Relaxed structures from a DFT study of an ordered monolayer of the carboxylic acid C12H24O2 (R-COOH → RCOO* + H*, R = undecyl, H* on a surface anion) on bare Cu2O(111)

They can include metastable forms, forms that only their symmetry keeps from distorting, and reference structures, such as a clean host or a free molecule. Many lattices were held, and may come from another functional. Learned potentials proposed many of the starting structures, and made any amorphous part.

A slab (36 C, 32 Cu, 72 H and 22 O atoms), relaxed in rev-vdW-DF2 with the first 24 atoms held:
162
Lattice="0 10.3618 0 -5.9824 0 0 0 0 42" pbc="T T F"
O -2.482 1.739 1
O -5.474 6.92 1
Cu -1.04 2.603 1.627
Cu -4.031 7.784 1.627
Cu -2.604 0.077 1.687
Cu -3.858 2.662 1.716
Cu -5.595 5.258 1.687
Cu -0.867 7.843 1.716
O -5.477 3.472 2.111
O -2.486 8.653 2.111
Cu -2.011 4.684 2.224
Cu -5.002 9.865 2.224
O -0.15 0.395 3.472
O -3.141 5.576 3.472
Cu -5.933 3.676 3.914
Cu -2.941 8.857 3.914
Cu -4.649 1.229 4.211
Cu -1.657 1.218 4.158
Cu -4.649 6.399 4.158
Cu -1.658 6.41 4.211
Cu -3.211 3.872 4.253
Cu -0.219 9.053 4.253
O -3.14 2.11 4.836
O -0.149 7.291 4.836
O -0.236 3.792 5.785
O -3.212 9.055 5.786
Cu -4.732 4.676 6.509
Cu -1.709 4.684 6.528
Cu -3.223 7.339 6.546
Cu -0.217 2.092 6.587
Cu -4.698 9.879 6.591
Cu -1.72 9.875 6.593
Cu -3.182 2.061 6.666
Cu -0.231 7.273 6.668
O -3.229 5.574 7.176
O -0.217 0.365 7.341
O -3.206 2.085 8.502
O -0.307 7.265 8.5
Cu -1.661 3.039 8.875
Cu -3.244 0.332 9.05
Cu -4.751 2.977 8.956
Cu -3.305 5.444 9.026
Cu -4.732 8.14 8.957
Cu -1.844 8.12 9.047
Cu -0.279 5.523 9.106
Cu -0.277 0.651 9.196
O -0.211 3.803 9.795
O -3.301 8.999 9.813
H -0.307 3.457 10.796
H -3.424 8.921 10.839
O -3.479 5.206 10.867
O -0.547 0.706 11.041
O -1.698 6.492 11.339
C -2.671 5.759 11.697
O -5.549 7.695 11.691
C -0.963 1.544 11.932
H -0.499 7.264 11.857
O -0.664 2.772 12.011
O -3.785 8.868 12.31
H -2.946 1.101 12.412
C -4.91 8.403 12.59
C -1.962 0.963 12.909
H -1.825 10.235 12.946
H -5.06 5.23 13.039
C -2.909 5.505 13.166
H -4.171 3.73 13.266
H -2.026 4.942 13.526
C -4.197 4.792 13.572
H -2.857 6.489 13.663
H -1.598 8.191 13.854
C -5.472 8.696 13.957
H -5.665 9.786 13.963
C -2.028 1.559 14.312
H -2.116 2.657 14.258
H -0.552 6.854 14.373
C -0.711 7.943 14.465
H -4.148 1.246 14.553
H -4.628 8.56 14.655
H -1.086 1.35 14.856
H -3.157 10.216 14.989
C -3.212 0.956 15.072
C -4.378 4.927 15.085
H -0.536 4.589 15.162
H -4.409 6.005 15.339
H -5.554 3.162 15.543
H -3.472 4.538 15.594
C -5.606 4.256 15.693
C -0.954 8.309 15.931
H -1.078 9.406 16.016
H -3.077 7.895 16.057
C -3.309 1.332 16.548
H -2.048 6.519 16.477
H -0.04 8.068 16.511
C -2.144 7.616 16.587
H -5.436 0.971 16.74
H -3.383 2.43 16.655
H -2.373 1.038 17.064
H -4.429 9.931 17.12
C -4.498 0.668 17.246
C -5.729 4.582 17.182
H -5.779 5.682 17.306
H -1.878 4.255 17.371
H -4.799 4.268 17.698
H -0.893 2.845 17.776
C -0.944 3.946 17.881
C -2.273 7.975 18.067
H -2.341 9.076 18.173
H -4.403 7.635 18.262
H -3.409 6.226 18.647
H -1.341 7.682 18.59
C -4.597 0.999 18.734
C -3.465 7.325 18.765
H -0.743 0.653 18.942
H -4.658 2.097 18.862
H -3.659 0.69 19.238
H -5.727 9.605 19.315
C -5.784 0.342 19.438
C -1.031 4.312 19.362
H -1.083 5.413 19.467
H -3.158 3.987 19.581
H -0.092 4.007 19.867
H -2.169 2.575 19.965
C -2.218 3.675 20.08
C -3.546 7.675 20.251
H -3.595 8.776 20.367
H -5.675 7.363 20.486
H -2.606 7.363 20.747
H -4.693 5.935 20.829
C -5.854 0.688 20.925
H -5.889 1.788 21.041
C -4.733 7.033 20.967
H -2.003 0.401 21.176
H -4.915 0.364 21.417
H -1.037 9.33 21.546
C -2.296 4.024 21.565
C -1.061 0.07 21.658
H -2.341 5.123 21.685
H -4.424 3.731 21.789
H -3.46 2.29 22.116
H -1.36 3.704 22.065
C -3.49 3.384 22.273
C -4.788 7.356 22.46
H -4.825 8.453 22.598
H -0.932 7.052 22.697
H -3.847 7.023 22.941
H -5.94 5.617 23.026
C -1.1 0.43 23.144
H -1.08 1.531 23.249
C -5.975 6.712 23.176
H -3.256 0.255 23.435
H -0.175 0.065 23.628
C -3.543 3.688 23.769
H -2.355 9.128 23.797
C -2.32 10.227 23.871
H -3.588 4.774 23.953
H -4.425 3.229 24.246
H -2.647 3.301 24.283
C -0.035 7.025 24.671
H -0.094 8.112 24.848
H -2.316 0.13 24.94
H -0.905 6.558 25.16
H -5.111 6.656 25.178

A slab (32 Cu and 16 O atoms), relaxed in rev-vdW-DF2 with the first 24 atoms held:
48
Lattice="0 10.3618 0 -5.9824 0 0 0 0 42" pbc="T T F"
O -2.482 1.739 1
O -5.474 6.92 1
Cu -1.04 2.603 1.627
Cu -4.031 7.784 1.627
Cu -2.604 0.077 1.687
Cu -3.858 2.662 1.716
Cu -5.595 5.258 1.687
Cu -0.867 7.843 1.716
O -5.477 3.472 2.111
O -2.486 8.653 2.111
Cu -2.011 4.684 2.224
Cu -5.002 9.865 2.224
O -0.15 0.395 3.472
O -3.141 5.576 3.472
Cu -5.932 3.676 3.914
Cu -2.941 8.857 3.914
Cu -4.649 1.229 4.211
Cu -1.657 1.218 4.158
Cu -4.648 6.399 4.158
Cu -1.658 6.41 4.211
Cu -3.211 3.872 4.253
Cu -0.219 9.053 4.253
O -3.14 2.11 4.836
O -0.149 7.291 4.836
O -0.248 3.773 5.763
O -3.239 8.953 5.763
Cu -4.712 4.654 6.414
Cu -1.743 4.678 6.417
Cu -1.722 9.834 6.415
Cu -4.736 9.858 6.415
Cu -0.234 2.055 6.501
Cu -3.224 7.236 6.501
Cu -3.197 1.833 6.693
Cu -0.203 7.018 6.694
O -0.244 0.329 7.194
O -3.234 5.51 7.194
O -3.231 1.335 8.519
Cu -3.215 4.142 8.527
O -0.236 6.519 8.52
Cu -0.218 9.322 8.527
Cu -0.242 4.717 9.01
Cu -3.237 9.896 9.012
Cu -4.734 2.276 9.07
Cu -1.723 2.268 9.075
Cu -4.709 7.449 9.079
Cu -1.739 7.46 9.074
O -0.238 3.059 9.762
O -3.225 8.239 9.768

A slab (36 C, 32 Cu, 72 H and 22 O atoms), relaxed in rev-vdW-DF2 with the first 24 atoms held:
162
Lattice="0 10.3618 0 -5.9824 0 0 0 0 42" pbc="T T F"
O -2.482 1.739 1
O -5.474 6.92 1
Cu -1.04 2.603 1.627
Cu -4.031 7.784 1.627
Cu -2.604 0.077 1.687
Cu -3.858 2.662 1.716
Cu -5.595 5.258 1.687
Cu -0.867 7.843 1.716
O -5.477 3.472 2.111
O -2.486 8.653 2.111
Cu -2.011 4.684 2.224
Cu -5.002 9.865 2.224
O -0.15 0.395 3.472
O -3.141 5.576 3.472
Cu -5.933 3.676 3.914
Cu -2.941 8.857 3.914
Cu -4.649 1.229 4.211
Cu -1.657 1.218 4.158
Cu -4.649 6.399 4.158
Cu -1.658 6.41 4.211
Cu -3.211 3.872 4.253
Cu -0.219 9.053 4.253
O -3.14 2.11 4.836
O -0.149 7.291 4.836
O -0.224 3.883 5.785
O -3.212 8.974 5.792
Cu -0.224 2.158 6.536
Cu -4.683 9.876 6.522
Cu -1.726 9.86 6.509
Cu -4.717 4.714 6.596
Cu -1.722 4.72 6.562
Cu -3.206 7.288 6.614
Cu -3.231 2.065 6.666
Cu -0.176 7.35 6.664
O -0.221 0.389 7.177
O -3.214 5.566 7.358
O -3.299 2.055 8.496
O -0.187 7.443 8.499
Cu -1.739 2.987 8.802
Cu -0.228 5.638 8.853
Cu -0.29 0.4 9.033
Cu -4.788 2.986 9.112
Cu -1.715 8.24 9.131
Cu -4.632 8.287 9.051
Cu -3.267 0.361 9.223
Cu -3.155 5.514 9.236
O -0.34 3.946 9.609
O -3.18 9.01 9.981
H -0.716 4.094 10.569
O -0.515 0.499 10.876
H -3.278 8.902 10.993
O -4.638 1.772 11.147
O -3.245 5.616 11.131
C -5.715 1.273 11.569
H -4.467 6.614 11.691
O -1.453 4.378 11.804
C -2.472 5.069 12.037
O -5.157 7.056 12.302
O -3.648 8.741 12.491
H -2.347 1.399 12.797
C -4.648 8.128 12.901
C -0.197 1.608 12.972
H -0.238 2.71 13.02
H -1.535 10.285 13.294
C -1.526 1.019 13.433
H -4.943 4.721 13.407
C -2.841 5.292 13.488
H -5.358 1.319 13.653
H -3.038 6.363 13.654
H -3.839 3.391 13.796
C -4.036 4.462 13.98
H -1.951 5.03 14.08
H -1.413 7.997 14.094
H -5.52 9.61 14.127
C -5.299 8.533 14.194
H -0.345 6.667 14.574
C -0.522 7.749 14.699
C -1.776 1.366 14.901
H -4.479 8.468 14.936
H -3.905 0.993 14.963
H -1.866 2.465 15.012
H -2.91 9.96 15.388
C -2.997 0.694 15.519
H -0.882 1.085 15.497
C -4.25 4.723 15.473
H -0.387 4.285 15.565
H -4.364 5.813 15.634
H -5.335 2.914 15.975
H -3.33 4.438 16.022
C -5.442 4.007 16.103
C -0.759 8.072 16.175
H -2.879 7.635 16.297
H -0.886 9.164 16.299
H -1.836 6.262 16.687
H -5.824 7.815 16.743
C -1.942 7.356 16.819
C -3.173 1.022 17
H -5.303 0.647 17.125
H -3.259 2.119 17.125
H -2.253 0.731 17.547
H -4.299 9.609 17.525
C -5.589 4.342 17.588
C -4.376 0.345 17.653
H -5.662 5.441 17.709
H -1.735 3.987 17.756
H -0.738 2.582 18.145
H -4.66 4.046 18.117
C -0.802 3.68 18.27
C -2.068 7.685 18.306
H -2.137 8.783 18.432
H -4.196 7.333 18.503
H -1.133 7.384 18.82
H -3.195 5.925 18.878
C -3.255 7.024 19.002
C -4.509 0.675 19.139
H -0.656 0.326 19.306
H -4.576 1.773 19.264
H -3.58 0.37 19.662
H -5.645 9.279 19.695
C -5.707 0.016 19.819
C -0.908 4.019 19.757
H -3.039 3.691 19.948
H -0.963 5.118 19.881
H -2.055 2.271 20.315
H -5.958 3.706 20.267
C -2.104 3.369 20.45
C -3.336 7.365 20.49
H -3.382 8.465 20.611
H -5.465 7.056 20.716
H -2.398 7.046 20.987
H -4.487 5.628 21.069
C -4.526 6.727 21.203
C -5.81 0.357 21.305
H -5.859 1.456 21.426
H -1.957 0.047 21.5
H -4.88 0.04 21.818
C -2.197 3.693 21.941
H -0.985 8.983 21.874
C -1.027 10.08 22.003
H -4.329 3.4 22.127
H -2.236 4.792 22.077
H -1.269 3.361 22.447
H -3.371 1.961 22.482
C -3.404 3.056 22.629
C -4.592 7.051 22.696
H -4.62 8.15 22.834
H -0.742 6.779 22.911
H -5.776 5.325 23.228
H -3.66 6.709 23.187
C -5.796 6.418 23.394
C -1.097 0.062 23.491
H -1.154 1.152 23.642
H -1.976 9.969 23.976
H -0.199 10.064 24.02
C -3.481 3.373 24.122
H -3.527 4.461 24.293
H -4.371 2.921 24.589
H -2.594 2.992 24.654
C -5.853 6.708 24.892
H -5.902 7.792 25.086
H -0.751 6.243 25.362
H -4.957 6.32 25.405

A slab (36 C, 32 Cu, 72 H and 22 O atoms), relaxed in rev-vdW-DF2 with the first 24 atoms held:
162
Lattice="0 10.3618 0 -5.9824 0 0 0 0 42" pbc="T T F"
O -2.482 1.739 1
O -5.474 6.92 1
Cu -1.04 2.603 1.627
Cu -4.031 7.784 1.627
Cu -2.604 0.077 1.687
Cu -3.858 2.662 1.716
Cu -5.595 5.258 1.687
Cu -0.867 7.843 1.716
O -5.477 3.472 2.111
O -2.486 8.653 2.111
Cu -2.011 4.684 2.224
Cu -5.002 9.865 2.224
O -0.15 0.395 3.472
O -3.141 5.576 3.472
Cu -5.933 3.676 3.914
Cu -2.941 8.857 3.914
Cu -4.649 1.229 4.211
Cu -1.657 1.218 4.158
Cu -4.649 6.399 4.158
Cu -1.658 6.41 4.211
Cu -3.211 3.872 4.253
Cu -0.219 9.053 4.253
O -3.14 2.11 4.836
O -0.149 7.291 4.836
O -0.233 3.823 5.784
O -3.215 8.994 5.796
Cu -4.717 4.685 6.546
Cu -0.213 2.109 6.569
Cu -1.714 4.697 6.565
Cu -3.207 7.297 6.621
Cu -1.73 9.842 6.598
Cu -4.696 9.862 6.57
Cu -3.154 2.099 6.667
Cu -0.203 7.277 6.655
O -0.219 0.372 7.3
O -3.221 5.548 7.32
O -3.182 2.086 8.504
O -0.254 7.279 8.474
Cu -0.269 5.469 8.818
Cu -3.192 0.279 8.875
Cu -4.752 2.971 8.912
Cu -1.66 2.979 9.019
Cu -4.686 8.093 9.053
Cu -1.73 8.219 9.113
Cu -0.151 0.213 9.168
Cu -3.477 5.48 9.184
O -0.197 3.837 9.7
O -3.28 9.033 9.853
H -3.174 9.276 10.813
H -5.824 4.29 10.865
O -5.841 0.03 11.048
O -3.542 5.516 11.073
O -0.814 8.343 11.16
H -4.738 1.098 11.526
C -0.131 9.256 11.663
O -4.082 1.848 11.78
O -5.535 4.711 11.867
C -4.369 5.255 11.997
O -2.707 0.099 12.186
C -2.922 1.321 12.184
H -2.135 3.322 12.247
H -0.928 2.009 12.32
C -1.919 2.331 12.677
H -4.389 8.758 12.736
C -5.441 8.989 12.993
H -1.874 5.84 13.29
H -2.791 7.343 13.318
C -4.023 5.552 13.432
H -5.889 8.063 13.384
H -5.217 0.698 13.642
C -2.752 6.328 13.751
H -3.998 4.565 13.935
H -4.904 6.056 13.868
C -5.434 10.07 14.074
C -1.907 2.398 14.219
H -5.771 2.783 14.364
H -0.774 4.24 14.372
H -0.457 10.14 14.529
H -1.862 1.371 14.623
H -2.859 2.832 14.578
H -3.403 9.662 14.646
C -0.729 3.209 14.764
C -4.391 9.737 15.141
C -2.616 6.39 15.275
H -0.487 6.779 15.403
H -1.496 8.232 15.499
H -4.603 8.734 15.557
H -2.569 5.355 15.668
H -3.546 6.817 15.699
C -1.432 7.176 15.825
H -4.168 1.398 15.87
C -4.304 0.381 16.284
C -0.67 3.227 16.292
H -4.513 3.534 16.44
H -5.456 5.026 16.493
H -2.208 0.046 16.687
H -0.657 2.187 16.671
H -1.597 3.682 16.695
H -5.261 0.402 16.84
C -5.441 3.979 16.851
C -3.163 0.07 17.25
C -1.376 7.105 17.352
H -5.241 7.502 17.544
H -1.325 6.044 17.662
H -0.281 8.939 17.689
H -3.3 9.412 17.658
H -2.328 7.488 17.767
H -2.921 2.083 17.999
C -0.212 7.871 17.973
C -3.038 1.061 18.404
C -5.369 3.96 18.378
H -3.227 4.249 18.529
H -4.161 5.745 18.611
H -5.361 2.91 18.728
H -0.927 0.751 18.765
H -0.31 4.409 18.795
C -4.153 4.691 18.949
H -3.981 1.067 18.985
C -1.873 0.75 19.343
C -0.157 7.753 19.495
H -4.023 8.155 19.678
H -1.989 10.085 19.738
H -0.095 6.686 19.78
H -5.047 9.587 19.838
H -1.109 8.12 19.926
H -1.639 2.755 20.109
C -4.973 8.518 20.118
C -1.754 1.73 20.507
C -4.086 4.641 20.475
H -1.947 4.932 20.643
H -2.884 6.423 20.745
H -4.077 3.584 20.803
H -5.627 1.418 20.882
H -5.012 5.078 20.897
H -2.701 1.729 21.082
C -2.876 5.364 21.066
C -0.594 1.426 21.455
C -4.902 8.397 21.639
H -2.786 8.806 21.809
H -0.713 0.405 21.867
H -4.832 7.331 21.922
H -3.814 10.233 21.968
H -5.85 8.761 22.082
H -0.395 3.445 22.173
C -3.734 9.168 22.254
C -0.482 2.431 22.601
C -2.812 5.293 22.593
H -0.653 5.55 22.796
H -2.815 4.234 22.906
H -1.572 7.065 22.898
H -4.332 2.166 22.986
H -3.733 5.733 23.018
H -1.423 2.422 23.182
C -1.587 5.998 23.175
C -5.287 2.169 23.538
C -3.668 9.047 23.775
H -5.385 1.191 24.036
H -3.531 7.999 24.087
H -4.6 9.408 24.24
H -2.836 9.634 24.196
H -5.217 2.939 24.322
H -1.563 5.936 24.274

A slab (32 Cu and 16 O atoms), relaxed in rev-vdW-DF2 with the first 24 atoms held:
48
Lattice="0 10.3618 0 -5.9824 0 0 0 0 42" pbc="T T F"
O -2.482 1.739 1
O -5.474 6.92 1
Cu -1.04 2.603 1.627
Cu -4.031 7.784 1.627
Cu -2.604 0.077 1.687
Cu -3.858 2.662 1.716
Cu -5.595 5.258 1.687
Cu -0.867 7.843 1.716
O -5.477 3.472 2.111
O -2.486 8.653 2.111
Cu -2.011 4.684 2.224
Cu -5.002 9.865 2.224
O -0.15 0.395 3.472
O -3.141 5.576 3.472
Cu -5.933 3.676 3.914
Cu -2.941 8.857 3.914
Cu -4.649 1.229 4.211
Cu -1.657 1.218 4.158
Cu -4.649 6.399 4.158
Cu -1.658 6.41 4.211
Cu -3.211 3.872 4.253
Cu -0.219 9.053 4.253
O -3.14 2.11 4.836
O -0.149 7.291 4.836
O -0.285 3.881 5.748
O -3.287 9.047 5.751
Cu -0.245 2.111 6.352
Cu -4.72 4.751 6.355
Cu -1.758 9.884 6.429
Cu -1.779 4.731 6.48
Cu -3.279 7.335 6.499
Cu -4.765 9.916 6.5
Cu -3.476 2.195 6.697
Cu -0.343 7.353 6.687
O -0.29 0.415 7.171
O -3.258 5.604 7.2
Cu -1.436 1.263 8.443
O -4.068 2.412 8.502
O -0.6 7.481 8.537
Cu -4.422 5.619 8.724
Cu -2.126 8.471 8.936
Cu -3.769 0.632 8.979
Cu -4.963 8.295 8.957
Cu -5.632 3.289 9.054
Cu -2.557 3.299 9.126
Cu -0.819 5.746 9.138
O -3.591 9.302 9.61
O -1.095 4.098 9.848

A slab (12 C, 16 Cu, 24 H and 10 O atoms), relaxed in rev-vdW-DF2 with the first 12 atoms held:
62
Lattice="2.9912 -5.1809 0 2.9912 5.1809 0 0 0 42" pbc="T T F"
O 3.5 1.739 1
Cu 1.951 -2.578 1.627
Cu 3.378 0.077 1.687
Cu 2.124 2.662 1.716
O 3.496 -1.709 2.111
Cu 0.98 -0.497 2.224
O 2.842 -4.786 3.472
Cu 3.041 -1.505 3.914
Cu 1.334 1.229 4.211
Cu 4.325 1.218 4.158
Cu 2.772 3.872 4.253
O 2.842 2.11 4.836
O 2.771 -1.356 5.781
Cu 1.297 -0.486 6.541
Cu 4.268 -0.496 6.524
Cu 2.792 -3.062 6.56
Cu 2.84 2.099 6.672
O 2.782 -4.806 7.247
O 2.82 2.103 8.513
Cu 4.226 -2.205 8.892
Cu 2.786 0.303 8.923
Cu 1.355 -2.202 9.087
Cu 5.57 0.242 9.096
O 2.834 -1.344 9.782
H 3.338 -1.11 10.884
O 5.606 0.231 10.954
O 3.863 -0.882 11.929
C 4.977 -0.234 11.955
H 1.37 -1.212 12.656
H 3.133 -4.239 13.293
C 5.635 -0.045 13.295
C 0.716 -1.134 13.541
H 3.208 3.066 13.664
H 4.873 -0.067 14.09
H 3.246 -2.044 14.226
H 2.085 0.153 14.592
C 1.564 -0.809 14.77
C 2.598 -1.882 15.107
H 2.082 -2.844 15.298
H 0.905 -0.642 15.644
H 2.19 2.471 15.785
H 3.944 -0.539 16.142
C 3.454 -1.517 16.32
C 1.527 2.622 16.661
H 1.039 1.643 16.839
H 2.798 -1.363 17.199
H 4.074 1.761 17.379
H 2.879 3.964 17.688
C 2.372 2.998 17.878
C 3.414 1.943 18.25
H 2.905 0.98 18.449
H 4.695 -2.006 18.743
H 2.995 -4.045 18.898
H 1.764 -1.88 19.275
C 4.27 2.321 19.459
C 2.351 -3.901 19.786
H 4.855 0.303 19.967
H 3.616 2.467 20.341
H 3.721 -2.561 20.83
C 3.213 -3.527 20.99
H 0.998 0.896 21.185
H 2.601 -3.43 21.902

A slab (16 Cu and 8 O atoms), relaxed in rev-vdW-DF2 with the first 12 atoms held:
24
Lattice="2.9912 -5.1809 0 2.9912 5.1809 0 0 0 42" pbc="T T F"
O 3.5 1.739 1
Cu 1.951 -2.578 1.627
Cu 3.378 0.077 1.687
Cu 2.124 2.662 1.716
O 3.496 -1.709 2.111
Cu 0.98 -0.497 2.224
O 2.842 -4.786 3.472
Cu 3.041 -1.505 3.914
Cu 1.334 1.229 4.211
Cu 4.325 1.218 4.158
Cu 2.772 3.872 4.253
O 2.842 2.11 4.836
O 2.751 -1.403 5.764
Cu 1.253 -0.502 6.416
Cu 4.269 -0.524 6.419
Cu 2.767 -3.117 6.505
Cu 2.8 1.845 6.695
O 5.747 0.337 7.192
O 2.775 1.367 8.524
Cu 2.8 4.173 8.545
Cu 2.764 -0.434 9.013
Cu 4.262 -2.871 9.074
Cu 4.287 2.297 9.08
O 2.777 -2.091 9.767

A slab (12 C, 16 Cu, 24 H and 10 O atoms), relaxed in rev-vdW-DF2 with the first 12 atoms held:
62
Lattice="2.9912 -5.1809 0 2.9912 5.1809 0 0 0 42" pbc="T T F"
O 3.5 1.739 1
Cu 1.951 -2.578 1.627
Cu 3.378 0.077 1.687
Cu 2.124 2.662 1.716
O 3.496 -1.709 2.111
Cu 0.98 -0.497 2.224
O 2.842 -4.786 3.472
Cu 3.041 -1.505 3.914
Cu 1.334 1.229 4.211
Cu 4.325 1.218 4.158
Cu 2.772 3.872 4.253
O 2.842 2.11 4.836
O 2.778 -1.354 5.782
Cu 1.293 -0.482 6.523
Cu 4.263 -0.493 6.545
Cu 2.781 -3.063 6.555
Cu 2.809 2.12 6.675
O 2.779 -4.803 7.25
O 2.795 2.135 8.519
Cu 2.831 0.316 8.876
Cu 1.369 -2.17 8.965
Cu 3.029 -4.911 9.098
Cu 4.263 -2.149 9.074
O 2.784 -1.308 9.788
O 3.114 -4.761 10.957
H 2.363 -0.85 10.959
O 2.033 -0.375 11.927
C 0.941 0.328 11.914
H 1.841 -3.116 12.466
H 1.311 2.043 13.049
C 0.677 1.138 13.155
C 2.215 -3.624 13.371
H 4.573 0.659 13.504
H 1.082 0.594 14.024
H 3.188 3.38 14.029
H 2.686 -1.783 14.392
C 2.089 -2.697 14.579
C 3.643 2.882 14.908
H 3.04 1.97 15.086
H 2.54 -3.181 15.468
H 4.642 -0.466 15.61
H 1.17 -0.478 15.963
C 3.545 3.797 16.129
C 5.108 -0.97 16.48
H 4.498 -1.877 16.663
H 4.002 3.288 17
H 3.114 0.827 17.214
H 2.633 -4.316 17.507
C 5.031 -0.051 17.7
C 3.603 0.34 18.081
H 3.014 -0.577 18.283
H 5.518 -0.547 18.561
H 1.643 2.187 18.751
H 4.138 2.173 19.106
C 3.523 1.269 19.293
C 2.093 1.694 19.633
H 1.481 0.791 19.818
H 3.977 0.77 20.171
H 2.609 3.538 20.681
C 2.01 2.625 20.842
H 3.964 -2.244 21.044
H 2.397 2.133 21.749

A slab (12 C, 16 Cu, 24 H and 10 O atoms), relaxed in rev-vdW-DF2 with the first 12 atoms held:
62
Lattice="2.9912 -5.1809 0 2.9912 5.1809 0 0 0 42" pbc="T T F"
O 3.5 1.739 1
Cu 1.951 -2.578 1.627
Cu 3.378 0.077 1.687
Cu 2.124 2.662 1.716
O 3.496 -1.709 2.111
Cu 0.98 -0.497 2.224
O 2.842 -4.786 3.472
Cu 3.041 -1.505 3.914
Cu 1.334 1.229 4.211
Cu 4.325 1.218 4.158
Cu 2.772 3.872 4.253
O 2.842 2.11 4.836
O 2.773 -1.362 5.787
Cu 1.282 -0.496 6.539
Cu 2.773 -3.071 6.573
Cu 4.261 -0.5 6.553
Cu 2.769 2.068 6.668
O 5.763 0.369 7.28
O 2.727 2.045 8.506
Cu 1.324 -2.266 8.877
Cu 2.741 0.256 8.93
Cu 2.916 -5.032 9.138
Cu 4.193 -2.284 9.094
O 2.718 -1.401 9.771
H 2.283 -1.212 10.795
O 5.707 -0.186 10.959
O 1.618 -1.041 11.906
C 3.365 4.421 11.907
H 2.549 1.905 12.587
H 4.49 -0.969 12.942
C 2.566 4.01 13.126
C 2.812 2.53 13.463
H 3.894 2.382 13.63
H 2.886 4.639 13.978
H 2.254 -0.054 14.232
H 3.931 -3.074 14.473
C 2.027 2.051 14.683
C 2.403 0.625 15.092
H 3.488 0.59 15.318
H 2.207 2.738 15.533
H 1.793 -1.995 15.807
H 0.535 0.174 16.099
C 1.623 0.106 16.301
C 1.98 -1.333 16.676
H 3.069 -1.399 16.872
H 1.805 0.769 17.17
H 4.44 1.226 17.421
H 3.116 3.362 17.682
C 1.213 -1.857 17.89
C 4.595 1.9 18.286
H 2.69 -3.314 18.503
H 1.378 -1.178 18.748
H 4.015 -0.725 18.95
H 2.737 1.419 19.291
C 3.825 1.357 19.491
C 4.195 -0.087 19.835
H 5.282 -0.145 20.032
H 4.01 2.005 20.37
H 2.338 -0.604 20.858
C 3.426 -0.642 21.033
H 3.695 -1.691 21.237
H 3.634 -0.058 21.945

A slab (16 Cu and 8 O atoms), relaxed in rev-vdW-DF2 with the first 12 atoms held:
24
Lattice="2.9912 -5.1809 0 2.9912 5.1809 0 0 0 42" pbc="T T F"
O 3.5 1.739 1
Cu 1.951 -2.578 1.627
Cu 3.378 0.077 1.687
Cu 2.124 2.662 1.716
O 3.496 -1.709 2.111
Cu 0.98 -0.497 2.224
O 2.842 -4.786 3.472
Cu 3.041 -1.505 3.914
Cu 1.334 1.229 4.211
Cu 4.325 1.218 4.158
Cu 2.772 3.872 4.253
O 2.842 2.11 4.836
O 2.741 -1.405 5.761
Cu 1.241 -0.487 6.392
Cu 4.256 -0.546 6.436
Cu 2.759 -3.12 6.507
Cu 2.797 1.845 6.693
O 5.724 0.331 7.189
O 2.767 1.376 8.522
Cu 2.959 4.205 8.561
Cu 4.269 -2.821 9.042
Cu 2.676 -0.426 9.011
Cu 4.291 2.274 9.093
O 2.77 -2.083 9.763
